Relaxed structures: HfNb2B4

Films of HfNb2B4 were cut with (010) or (100) faces. Each has the bulk's composition, and bare surfaces. Indices refer to the conventional cell of the ordered crystal (Immm). The in-plane lattice was held at the bulk's, and all atoms relaxed.

The (010) surface of HfNb2B4 (Immm), 8.3 Å film, relaxed in r2SCAN:
35
Lattice="14.1773 0 0 0 3.1617 0 0 0 19.6682" pbc="T T F"
B 0.915 1.581 6.521
Hf 7.089 1.581 6.457
B 13.262 1.581 6.521
B 1.812 0 6.623
Nb 4.424 0 6.595
Nb 9.753 0 6.595
B 12.365 0 6.623
B 6.176 0 8.108
B 8.002 0 8.108
Nb 2.66 1.581 8.128
B 5.223 1.581 8.144
B 8.954 1.581 8.144
Nb 11.518 1.581 8.128
Hf 0 0 8.164
B 1.869 0 9.834
Nb 4.475 0 9.834
Nb 9.702 0 9.834
B 12.308 0 9.834
B 0.917 1.581 9.834
Hf 7.089 1.581 9.834
B 13.26 1.581 9.834
Hf 0 0 11.504
Nb 2.66 1.581 11.54
B 5.223 1.581 11.525
B 8.954 1.581 11.525
Nb 11.518 1.581 11.54
B 6.176 0 11.56
B 8.002 0 11.56
B 1.812 0 13.045
B 12.365 0 13.045
Nb 4.424 0 13.074
Nb 9.753 0 13.074
B 0.915 1.581 13.147
B 13.262 1.581 13.147
Hf 7.089 1.581 13.211

The (010) surface of HfNb2B4 (Immm), 8.3 Å film, relaxed in PBEsol:
35
Lattice="14.1037 0 0 0 3.1492 0 0 0 19.6682" pbc="T T F"
B 0.913 1.575 6.549
Hf 7.052 1.575 6.485
B 13.191 1.575 6.549
B 1.808 0 6.65
Nb 4.405 0 6.617
Nb 9.699 0 6.617
B 12.296 0 6.65
B 6.143 0 8.126
B 7.96 0 8.126
Nb 2.65 1.575 8.145
Nb 11.454 1.575 8.145
Hf 0 0 8.177
B 5.191 1.575 8.154
B 8.913 1.575 8.154
B 1.867 0 9.834
Nb 4.45 0 9.834
Nb 9.654 0 9.834
B 12.237 0 9.834
B 0.915 1.575 9.834
Hf 7.052 1.575 9.834
B 13.188 1.575 9.834
Hf 0 0 11.491
B 6.143 0 11.542
B 7.96 0 11.542
Nb 2.65 1.575 11.523
B 5.191 1.575 11.514
B 8.913 1.575 11.514
Nb 11.454 1.575 11.523
B 1.808 0 13.019
B 12.296 0 13.019
Nb 4.405 0 13.051
Nb 9.699 0 13.051
B 0.913 1.575 13.119
B 13.191 1.575 13.119
Hf 7.052 1.575 13.183

The (010) surface of HfNb2B4 (Immm), 8.3 Å film, relaxed in r2SCAN+SOC:
35
Lattice="14.1746 0 0 0 3.1611 0 0 0 19.6682" pbc="T T F"
B 0.914 1.581 6.522
Hf 7.087 1.581 6.46
B 13.261 1.581 6.522
B 1.81 0 6.625
Nb 4.426 0 6.594
Nb 9.749 0 6.594
B 12.364 0 6.625
B 6.175 0 8.109
B 8 0 8.109
Nb 2.659 1.581 8.128
B 5.221 1.581 8.144
B 8.953 1.581 8.144
Nb 11.516 1.581 8.128
Hf 0 0 8.166
B 1.869 0 9.834
Nb 4.474 0 9.834
Nb 9.701 0 9.834
B 12.306 0 9.834
B 0.917 1.581 9.834
Hf 7.087 1.581 9.834
B 13.257 1.581 9.834
Hf 0 0 11.503
Nb 2.659 1.581 11.54
B 5.221 1.581 11.524
B 8.953 1.581 11.524
Nb 11.516 1.581 11.54
B 6.175 0 11.559
B 8 0 11.559
B 1.81 0 13.043
B 12.364 0 13.043
Nb 4.426 0 13.074
Nb 9.749 0 13.074
B 0.914 1.581 13.146
B 13.261 1.581 13.146
Hf 7.087 1.581 13.208

The (100) surface of HfNb2B4 (Immm), 7.9 Å film, relaxed in r2SCAN:
35
Lattice="14.1773 0 0 0 3.357 0 0 0 19.2978" pbc="T T F"
Hf 7.089 1.679 6.426
Nb 2.591 0 6.533
Nb 11.586 0 6.533
B 0.958 1.679 6.549
B 13.22 1.679 6.549
B 5.225 0 6.605
B 8.952 0 6.605
Hf 0 0 8.008
Nb 4.44 1.679 8.013
Nb 9.738 1.679 8.013
B 6.18 0 8.069
B 7.998 0 8.069
B 1.919 1.679 8.072
B 12.259 1.679 8.072
Nb 2.636 0 9.649
B 5.22 0 9.649
B 8.958 0 9.649
Nb 11.541 0 9.649
B 0.925 1.679 9.649
Hf 7.089 1.679 9.649
B 13.252 1.679 9.649
B 6.18 0 11.228
B 7.998 0 11.228
B 1.919 1.679 11.226
B 12.259 1.679 11.226
Hf 0 0 11.289
Nb 4.44 1.679 11.285
Nb 9.738 1.679 11.285
B 5.225 0 12.693
B 8.952 0 12.693
B 0.958 1.679 12.748
B 13.22 1.679 12.748
Nb 2.591 0 12.765
Nb 11.586 0 12.765
Hf 7.089 1.679 12.872

The (100) surface of HfNb2B4 (Immm), 7.9 Å film, relaxed in PBEsol:
35
Lattice="14.1037 0 0 0 3.334 0 0 0 19.2978" pbc="T T F"
Hf 7.052 1.667 6.443
Nb 2.588 0 6.549
Nb 11.516 0 6.549
B 5.189 0 6.617
B 8.915 0 6.617
B 0.945 1.667 6.565
B 13.159 1.667 6.565
Hf 0 0 8.023
Nb 4.414 1.667 8.027
Nb 9.69 1.667 8.027
B 6.146 0 8.073
B 7.957 0 8.073
B 1.911 1.667 8.075
B 12.192 1.667 8.075
Nb 2.625 0 9.649
B 5.188 0 9.649
B 8.916 0 9.649
Nb 11.479 0 9.649
B 0.921 1.667 9.649
Hf 7.052 1.667 9.649
B 13.182 1.667 9.649
B 6.146 0 11.224
B 7.957 0 11.224
B 1.911 1.667 11.223
B 12.192 1.667 11.223
Hf 0 0 11.275
Nb 4.414 1.667 11.271
Nb 9.69 1.667 11.271
Nb 2.588 0 12.749
B 5.189 0 12.681
B 8.915 0 12.681
Nb 11.516 0 12.749
B 0.945 1.667 12.733
B 13.159 1.667 12.733
Hf 7.052 1.667 12.855

The (100) surface of HfNb2B4 (Immm), 7.9 Å film, relaxed in r2SCAN+SOC:
35
Lattice="14.1746 0 0 0 3.3569 0 0 0 19.2978" pbc="T T F"
Hf 7.087 1.678 6.428
Nb 2.59 0 6.533
Nb 11.585 0 6.533
B 5.225 0 6.605
B 8.95 0 6.605
B 0.957 1.678 6.55
B 13.217 1.678 6.55
Hf 0 0 8.009
Nb 4.439 1.678 8.014
Nb 9.736 1.678 8.014
B 6.179 0 8.07
B 7.996 0 8.07
B 1.918 1.678 8.072
B 12.256 1.678 8.072
Nb 2.635 0 9.649
B 5.219 0 9.649
B 8.956 0 9.649
Nb 11.54 0 9.649
B 0.924 1.678 9.649
Hf 7.087 1.678 9.649
B 13.25 1.678 9.649
B 6.179 0 11.227
B 7.996 0 11.227
B 1.918 1.678 11.226
B 12.256 1.678 11.226
Hf 0 0 11.289
Nb 4.439 1.678 11.284
Nb 9.736 1.678 11.284
B 5.225 0 12.693
B 8.95 0 12.693
B 0.957 1.678 12.748
B 13.217 1.678 12.748
Nb 2.59 0 12.765
Nb 11.585 0 12.765
Hf 7.087 1.678 12.87
